Relaxed surfaces of SrAl4O7 (C2/c)

Miller indices refer to the conventional cell with roughly a = 13.0 Å, b = 9.0 Å, c = 5.5 Å, beta = 106.1°. A slab's termination, or an adsorbate's site, needn't be the most stable one. Unless it was free, the lattice is the bulk crystal's, which may come from another functional.

A (100) slab (16 Al, 28 O and 4 Sr atoms), relaxed in r2SCAN:
48
Lattice="5.5489 0 0 0 9.0313 0 0 0 27.9403" pbc="T T F"
O 0.468 4.323 8.164
Sr 1.497 2.11 8.444
O 0.385 0.034 9.085
O 2.24 6.783 9.079
Al 1.505 5.29 9.248
O 3.015 0.492 9.266
Al 4.718 4.12 9.424
Al 1.828 8.311 9.703
O 4.99 2.456 9.756
Al 4.593 0.764 9.885
O 2.892 4.163 9.862
O 0.066 5.357 10.338
O 1.674 8.425 11.541
O 4.477 0.272 11.597
Al 2.87 3.707 11.729
O 2.343 2.103 12.136
Al 0.081 5.329 12.076
Al 2.868 0.46 12.372
O 4.394 4.148 12.456
O 1.676 4.754 12.486
Al 0.152 8.424 12.526
O 5.215 6.805 12.838
Sr 0.534 2.772 13.905
O 3.147 8.773 13.946
O 0.494 0.259 13.994
Sr 3.107 6.26 14.036
O 3.975 2.226 15.102
Al 3.489 0.607 15.414
O 1.965 4.277 15.454
O 4.796 4.883 15.484
Al 0.773 8.571 15.568
O 1.299 6.929 15.804
Al 3.56 3.703 15.864
Al 0.772 5.325 16.211
O 4.713 8.76 16.344
O 1.967 0.606 16.399
O 3.575 3.675 17.602
O 0.749 4.868 18.078
Al 4.597 8.268 18.055
Al 1.813 0.721 18.237
O 4.201 6.576 18.184
Al 4.472 4.912 18.516
Al 2.136 3.741 18.692
O 0.626 8.539 18.675
O 1.401 2.249 18.861
O 3.256 8.997 18.856
Sr 2.144 6.921 19.496
O 3.174 4.708 19.776

A (100) slab (16 Al, 28 O and 4 Sr atoms), relaxed in r2SCAN with the first 20 atoms held:
48
Lattice="5.5489 0 0 0 9.0313 0 0 0 26.449" pbc="T T F"
O 4.441 0.496 11.584
O 1.666 8.535 11.584
Al 2.839 3.732 11.857
Al 0.065 5.299 11.857
Al 2.85 0.541 12.447
O 2.311 2.177 12.404
O 5.086 6.855 12.404
Al 0.076 8.491 12.447
O 4.411 4.176 12.479
O 1.637 4.856 12.479
O 0.433 0.226 13.97
Sr 0.433 2.806 13.97
Sr 3.208 6.225 13.97
O 3.208 8.806 13.97
Al 3.565 0.541 15.493
O 4.104 2.177 15.536
O 2.005 4.176 15.461
O 4.779 4.856 15.461
O 1.33 6.855 15.536
Al 0.791 8.491 15.493
O 0.945 4.275 7.923
O 3.719 4.756 7.923
Sr 1.869 2.099 8.463
Sr 4.643 6.932 8.463
Al 5.01 4.064 8.886
Al 2.235 4.967 8.886
O 3.222 0.146 9.168
O 5.046 2.36 9.221
O 2.272 6.671 9.221
O 0.448 8.886 9.168
Al 4.685 0.818 9.849
Al 1.91 8.214 9.849
O 2.622 3.749 10.109
O 5.396 5.282 10.109
Al 3.588 3.695 16.003
Al 0.814 5.337 16.003
O 1.958 0.529 16.289
O 4.732 8.503 16.289
O 3.423 4.072 17.8
O 0.648 4.96 17.8
Al 1.872 0.61 18.168
Al 1.764 3.671 18.18
Al 4.539 5.36 18.18
Al 4.647 8.421 18.168
O 1.18 2.199 18.534
O 3.954 6.832 18.534
O 3.53 0.614 18.559
O 0.756 8.418 18.559

A (111) slab (24 Al, 42 O and 6 Sr atoms), relaxed in r2SCAN with the first 26 atoms held:
72
Lattice="7.9385 0 0 3.8647 9.8701 0 0 0 28.4423" pbc="T T F"
Sr 7.064 4.723 11.973
Sr 5.755 0.546 12.459
Al 0.989 1.378 12.714
O 4.996 2.98 12.722
O 2.678 4.578 12.848
Al 10.253 6.335 12.91
O 8.532 6.509 13.118
O 6.14 8.065 13.148
O 0.134 0.009 13.413
O 3.403 7.103 14.003
Al 7.683 7.743 14.007
Al 4.599 8.355 14.023
O 1.563 2.281 14.075
Al 5.42 3.166 14.419
Al 2.336 3.778 14.435
O 6.616 4.418 14.439
O 8.456 9.241 14.367
O 6.02 1.642 15.029
O 3.879 3.457 15.294
O 9.425 5.012 15.324
Al 7.704 5.186 15.532
O 7.341 6.943 15.594
Al 5.165 0.273 15.729
O 5.022 8.541 15.72
Sr 8.337 1.105 15.983
Sr 2.954 6.799 16.47
Sr 4.819 9.094 8.424
O 4.783 6.431 8.77
O 9.33 8.227 8.877
O 3.13 0.365 8.999
O 0.703 1.509 9.211
Al 6.003 5.334 9.434
O 6.554 3.708 9.539
Al 8.586 9.69 9.472
O 5.911 0.94 10.01
Al 2.3 1.62 9.965
Al 7.194 2.144 9.996
O 7.431 6.203 10.044
Al 8.796 7.259 10.229
O 3.053 3.086 10.397
Al 4.07 6.751 10.382
O 4.897 8.264 10.686
O 4.837 5.289 11.062
O 10.352 6.78 11.1
O 8.038 8.729 11.068
Al 6.301 8.851 11.537
O 2.223 0.739 11.606
O 7.743 2.251 11.721
Al 3.871 3.859 11.673
O 10.214 9.271 16.721
O 3.931 0.912 16.836
Al 6.148 7.663 16.77
Al 3.718 2.67 16.905
O 7.605 4.741 17.342
O 1.981 2.793 17.374
O 5.182 6.232 17.38
O 5.121 3.257 17.757
O 6.965 8.436 18.045
Al 5.948 4.771 18.06
Al 9.161 4.263 18.214
O 8.182 0.712 18.432
O 2.587 5.318 18.398
Al 10.763 9.377 18.446
Al 3.853 0.031 18.477
O 3.464 7.813 18.903
Al 1.432 1.832 18.971
Al 4.015 6.187 19.008
O 5.451 0.142 19.231
O 3.024 1.287 19.443
O 8.627 3.294 19.565
O 5.235 5.091 19.673
Sr 5.199 2.427 20.019

A (31-1) slab (24 Al, 42 O and 6 Sr atoms), relaxed in r2SCAN:
72
Lattice="8.5794 0 0 -2.3423 10.3377 0 0 0 27.0947" pbc="T T F"
O 5.336 4.265 8.511
O 3.427 9.527 8.492
O -0.787 6.703 8.886
Al 6.545 5.408 9.048
O 7.752 1.51 9.434
Al 4.773 10.21 9.373
O 6.349 9.418 9.57
Al 4.424 3.636 9.783
O 5.5 6.674 9.802
Al -1.719 7.814 9.872
Al 2.501 9.001 9.869
Sr 1.656 0.948 10.069
O 7.487 4.419 10.118
O 4.083 1.995 10.172
O 2.675 7.332 10.315
Sr 0.893 5.73 10.535
Al 7.671 2.791 10.575
O 0.861 9.359 10.561
O 3.652 4.763 10.837
Al 4.094 6.482 10.788
O 3.673 10.037 10.889
Al 5.145 1.172 11.323
O 0.622 2.808 11.455
O -1.141 7.711 11.637
O 6.37 2.422 11.75
Al 0.194 8.864 12.132
O 4.665 6.992 12.357
O 4.404 0.574 12.748
Al 1.062 3.474 13.011
O 1.364 5.189 12.954
Al 6.299 7.142 12.963
O -0.551 10.309 12.979
O 1.107 7.994 13.304
Al 6.932 2.195 13.437
O 7.489 0.577 13.544
Sr 3.537 8.957 13.472
O 2.505 2.711 13.551
Sr 4.115 4.669 13.622
Al 3.062 1.094 13.658
O 6.545 5.632 13.791
O -0.377 3.317 14.116
Al 1.352 6.484 14.131
O 6.287 8.437 14.141
Al -1.99 10.152 14.083
O 5.59 2.715 14.347
O 2.987 6.634 14.738
Al 7.458 4.762 14.963
O 3.624 0.866 15.345
O 0.213 5.915 15.458
O 0.792 0.48 15.64
Al 4.849 2.116 15.772
O 3.979 3.589 16.206
Al 3.558 7.144 16.307
O 3.999 8.863 16.258
Al 2.323 0.498 16.519
O 6.79 4.267 16.534
Sr 6.759 7.896 16.559
O 4.976 6.294 16.78
O 5.911 1.294 16.923
Sr -0.241 2.341 17.026
O 0.164 9.207 16.977
Al 5.15 4.625 17.226
Al 0.792 5.812 17.222
O 2.151 6.952 17.292
Al 3.228 9.99 17.312
O 1.303 4.208 17.525
O 2.242 1.778 17.661
Al 2.878 3.416 17.721
Al 1.107 8.218 18.047
O -0.141 6.923 18.209
O 4.225 4.099 18.603
O 2.315 9.361 18.584

A (001) slab (16 Al, 28 O and 4 Sr atoms), relaxed in r2SCAN with the first 20 atoms held:
48
Lattice="7.9385 0 0 -2.8013 7.4279 0 0 0 25.5794" pbc="T T F"
O 1.478 1.821 11.033
Al 0.989 5.759 11.222
Al 5.137 1.28 11.376
O 4.288 2.799 11.457
Al 2.567 3.058 11.539
Sr 5.755 4.921 11.457
Al 0.282 0.757 11.693
O 1.563 7.254 11.882
O 6.68 1.474 12.272
O 0.134 4.984 12.551
O -1.919 7.231 13.029
O 2.275 3.314 13.307
O 4.591 4.962 13.698
Al 0.734 4.031 13.887
Al 6.388 1.729 14.04
O 4.667 1.988 14.122
Sr 0.398 7.294 14.122
Al 3.818 3.507 14.203
Al 5.165 6.456 14.357
O -0.462 2.966 14.546
O 6.921 1.321 7.93
O 1.231 3.743 8.2
O 3.435 5.812 8.333
O 3.802 2.826 8.386
Sr 1.512 1.298 8.623
Al 5.5 2.297 8.602
Al 2.848 4.279 8.754
Al -0.124 4.421 8.954
Al 3.786 7.341 8.988
O 6.327 3.691 9.263
O 5.27 0.902 9.691
O -0.097 5.874 9.854
O 5.024 7.213 10.268
O 2.255 4.537 10.593
O 6.7 0.25 14.986
O 1.13 5.002 15.311
O -1.688 6.342 15.726
O 3.685 3.885 15.888
O 2.628 1.096 16.316
Al 1.14 0.367 16.625
Al 2.368 4.874 16.591
Al 6.107 0.509 16.825
Al 3.455 2.491 16.978
Sr -0.496 3.489 16.956
O 5.153 1.961 17.194
O 2.719 6.404 17.246
O -0.215 1.045 17.379
O 2.034 3.467 17.65
